Relaxed surfaces of KSr4Ti2Ta6Ru16Sn8 (I4mm)

Miller indices refer to the conventional cell with roughly a = 4.4 Å, c = 75.8 Å. A slab's termination, or an adsorbate's site, needn't be the most stable one. Unless it was free, the lattice is the bulk crystal's, which may come from another functional.

A (118) slab (4 K, 64 Ru, 32 Sn, 16 Sr, 24 Ta and 8 Ti atoms), relaxed in r2SCAN+rVV10 with the first 53 atoms held:
148
Lattice="6.2817 0 0 3.1408 39.9719 0 0 0 27.4867" pbc="T T F"
Sn 3.141 2.89 11.721
Ru 1.57 7.818 11.699
Ru 4.711 7.818 11.699
Sn 3.141 12.887 11.723
Ta 6.282 12.909 11.73
Ti 3.141 24.03 12.103
Ta 6.282 24.126 12.135
Ru 4.711 29.118 12.134
Ru 7.852 29.118 12.134
Sn 3.141 34.134 12.14
Sr 6.282 34.893 12.391
Ti 6.282 5.722 12.659
Ta 3.141 5.817 12.69
Ru 1.57 10.793 12.683
Ru 4.711 10.793 12.683
Sn 6.282 15.826 12.696
Sr 3.141 16.617 12.958
Ta 3.141 27.129 13.129
Sn 6.282 27.147 13.135
Ru 4.711 32.086 13.116
Ru 7.852 32.086 13.116
Ru 4.711 22.326 13.193
Ru 7.852 22.326 13.193
K 3.141 37.996 13.419
Ru 1.57 4.001 13.743
Ru 4.711 4.001 13.743
Sn 3.141 8.832 13.688
Ta 6.282 8.823 13.685
Ru 1.57 13.761 13.666
Ru 4.711 13.761 13.666
Sr 6.282 19.401 13.879
Sn 3.141 20.212 14.148
Ru 4.711 25.155 14.13
Ru 7.852 25.155 14.13
Sn 3.141 30.216 14.151
Ta 6.282 30.227 14.155
Sr 3.141 1.129 14.446
Sn 6.282 1.903 14.703
Ru 1.57 6.831 14.68
Ru 4.711 6.831 14.68
Ta 3.141 11.922 14.711
Sn 6.282 11.9 14.704
Ti 6.282 23.043 15.085
Ta 3.141 23.139 15.117
Ru 4.711 28.131 15.115
Ru 7.852 28.131 15.115
Sn 6.282 33.147 15.122
Sr 3.141 33.906 15.373
Ti 3.141 4.735 15.64
Ta 6.282 4.83 15.672
Ru 1.57 9.805 15.665
Ru 4.711 9.805 15.665
Sn 3.141 14.839 15.677
Sr 6.282 21.793 7.825
Sn 3.141 32.019 7.982
Ru 4.69 6.167 8.054
Sn 3.141 22.439 8.138
Ta 6.282 32.059 8.318
Sr 3.114 3.531 8.387
Ru 4.837 26.922 8.438
Ru 7.726 26.922 8.438
Sn 6.267 13.75 8.578
Sn 6.262 4.097 8.69
Sr 3.141 35.411 8.803
Ru 1.696 8.666 8.926
Ta 3.149 13.7 8.885
Ru 4.598 8.767 8.961
Sn 6.282 35.042 9.082
Ti 6.282 25.143 9.233
Ta 3.141 25.203 9.163
Ru 4.775 30.214 9.245
Ru 7.788 30.214 9.245
Ti 3.119 6.809 9.732
Ta 6.311 6.91 9.69
Sn 3.143 16.738 9.67
Sr 6.284 17.456 9.75
Ru 1.599 11.904 9.774
Ru 4.659 11.871 9.772
K 6.283 38.821 9.856
Sn 3.141 28.204 10.05
Ta 6.282 28.175 10.131
Ru 4.724 33.065 10.072
Ru 7.839 33.065 10.073
Ru 4.689 23.304 10.209
Ru 7.874 23.304 10.209
Sn 6.296 9.888 10.628
Ru 1.573 14.77 10.612
Ru 4.709 14.765 10.615
Ta 3.133 9.851 10.654
Ru 1.525 4.979 10.785
Ru 4.692 4.984 10.78
Sr 3.141 20.377 10.771
Sn 6.282 21.191 11.116
Ta 3.141 31.186 11.117
Ru 4.681 26.119 11.187
Ru 7.883 26.119 11.187
Sn 6.282 31.199 11.227
Sr 6.274 2.147 11.403
Sr 6.282 15.603 16.048
Ru 4.728 21.335 16.148
Ru 7.835 21.335 16.148
Sn 3.141 26.167 16.066
Ru 4.72 31.084 16.131
Ru 7.844 31.084 16.131
Ta 6.282 26.138 16.159
Sn 6.282 7.847 16.615
Ru 1.577 3.033 16.744
Ta 3.156 7.831 16.703
Ru 1.586 12.742 16.692
Ru 4.699 12.745 16.694
Ru 4.668 3.041 16.796
K 6.289 36.969 16.908
Sr 3.141 18.513 17.006
Ru 4.723 24.19 17.102
Ru 7.841 24.189 17.102
Ta 3.141 29.141 17.135
Sn 6.282 29.153 17.121
Sn 6.281 19.248 17.215
Sr 6.307 0.329 17.686
Ru 1.601 5.839 17.653
Ru 4.741 5.859 17.684
Sn 3.143 10.81 17.671
Ta 6.281 10.797 17.704
Sn 3.176 1.032 17.818
Ti 3.141 22.164 18.025
Ru 4.707 27.058 18.066
Ru 7.856 27.058 18.066
Ta 6.282 22.21 18.191
Sn 3.141 31.989 18.201
Ti 6.339 3.86 18.549
Sr 6.282 32.429 18.537
Ru 1.569 8.694 18.609
Ru 4.719 8.706 18.627
Ta 3.077 4.03 18.712
Sn 6.287 13.58 18.778
Ru 1.66 20.589 18.906
Ru 4.621 20.589 18.906
Ta 3.141 25.294 18.881
Ru 4.578 29.819 18.959
Ru 7.985 29.82 18.959
Sr 3.144 14.106 19.105
Sn 6.282 25.177 19.315
Ru 1.576 2.389 19.531
Ta 6.286 6.968 19.477
Ru 1.462 11.439 19.53
Ru 4.819 11.457 19.529
Sn 3.136 6.885 19.965
K 3.143 35.299 19.955
